Relaxed point defects in ZrAl4C4 (P-3m1)

Each is one defect in a periodic cell, named by the atoms that it adds and removes. Nearby atoms may have rearranged, and its site needn't be the most stable one. Unless it was free, the lattice is the bulk crystal's, which may come from another functional.

One C vacancy (Al56C55Zr14), relaxed in r2SCAN:
125
Lattice="-8.3507 -2.8928 0 1.6701 8.6784 0 5.0104 14.4639 -21.993" pbc="T T T"
Zr -0.001 19.286 -20.659
Zr -0.002 13.499 -20.642
Zr 3.341 13.502 -20.641
Zr -1.671 16.394 -20.645
Zr 1.668 16.395 -20.642
Zr 5.009 16.394 -20.644
Zr 3.339 19.286 -20.645
C -1.67 12.535 -19.237
C 1.671 12.533 -19.237
C 0 15.428 -19.236
C 3.343 15.427 -19.237
C -1.669 18.32 -19.236
C 1.671 18.32 -19.236
C 5.012 18.32 -19.239
Al -3.337 11.57 -18.35
Al -0.002 11.568 -18.35
Al -1.67 14.463 -18.35
Al 1.67 14.464 -18.349
Al -0.001 17.359 -18.35
Al 3.34 17.357 -18.35
Al 5.012 20.249 -18.349
C -3.339 11.571 -16.407
C 0.001 11.57 -16.407
C 3.342 11.571 -16.407
C -1.669 14.464 -16.407
C 1.671 14.464 -16.407
C 0.001 17.356 -16.405
C 3.342 17.356 -16.407
Al -3.339 9.643 -16.11
Al 0.002 9.642 -16.11
Al -1.669 12.535 -16.109
Al 1.671 12.535 -16.108
Al 0.001 15.428 -16.11
Al 3.342 15.428 -16.109
Al 5.012 18.321 -16.108
Al -1.669 8.678 -14.272
Al -3.339 11.571 -14.274
Al 0.002 11.571 -14.273
Al 3.341 11.571 -14.273
Al -1.669 14.463 -14.274
Al 1.671 14.463 -14.273
Al 3.342 17.356 -14.274
C -5.009 6.749 -13.908
C -3.339 9.643 -13.904
C 0.002 9.641 -13.904
C -1.669 12.535 -13.908
C 1.671 12.535 -13.911
C 0 15.427 -13.904
C 3.341 15.428 -13.908
Al -5.009 6.746 -12.004
Al -1.652 6.755 -11.999
Al -3.344 9.625 -11.999
Al -0.013 9.655 -11.999
Al -1.673 12.536 -12.005
Al 1.671 12.535 -12.006
Al 3.344 15.431 -12.005
C -3.354 5.776 -10.968
C -5.007 8.681 -10.985
C -1.67 8.678 -10.981
C 1.685 8.671 -10.968
C -3.341 11.587 -10.968
C 0.001 11.567 -10.985
C 1.667 14.465 -10.985
Al -5.01 4.821 -10.003
Al -3.343 7.707 -10.008
Al 0.007 7.715 -10.008
Al -1.675 10.613 -10.008
Al 1.681 10.606 -10.011
Al -0.006 13.491 -10.011
Al 3.336 13.51 -10.011
C -1.7 4.798 -8.088
C -3.351 7.694 -8.087
C 0.022 7.715 -8.086
C -1.683 10.626 -8.087
C 1.704 10.594 -8.088
C 3.334 13.536 -8.088
Al -5.015 2.867 -7.668
Al -3.316 5.795 -7.668
Al -0.024 5.789 -7.72
Al -4.997 8.697 -7.719
Al -1.671 8.679 -7.72
Al 1.649 8.695 -7.668
Al 0.008 11.55 -7.72
Al -6.706 1.935 -5.871
Al -1.665 4.797 -5.871
Al -3.345 7.73 -5.872
Al -0.013 7.703 -5.872
Al -1.655 10.603 -5.873
Al 1.687 10.625 -5.871
C -5.013 2.9 -5.621
C -1.664 2.881 -5.595
C -3.347 5.781 -5.621
C -0.016 5.786 -5.595
C -5.004 8.691 -5.595
C -1.671 8.679 -5.6
C 1.676 8.676 -5.621
Al -5.011 4.822 -5.422
Al -6.68 0.003 -3.646
Al -5.012 2.827 -3.632
Al -1.669 2.891 -3.646
Al -3.284 5.819 -3.632
Al -0.003 5.786 -3.646
Al -1.671 8.679 -3.645
Al 1.613 8.712 -3.632
C -5.012 4.822 -2.938
C -6.683 1.925 -2.793
C -3.342 1.924 -2.793
C -0.005 1.933 -2.793
C -1.667 4.824 -2.793
C -3.337 7.717 -2.794
C -0.005 7.718 -2.793
Zr -6.688 3.853 -1.358
Zr -3.333 3.853 -1.359
Zr 0 3.857 -1.356
Zr -5.011 6.758 -1.358
Zr -5.011 0.957 -1.343
Zr -1.676 0.968 -1.343
Zr -1.664 6.753 -1.343
C -6.681 -0.007 -0.02
C -3.341 0 -0.009
C -5.011 2.898 -0.024
C -1.676 2.896 -0.02
C -6.676 5.784 -0.025
C -3.345 5.783 -0.023
C 0.006 5.789 -0.02
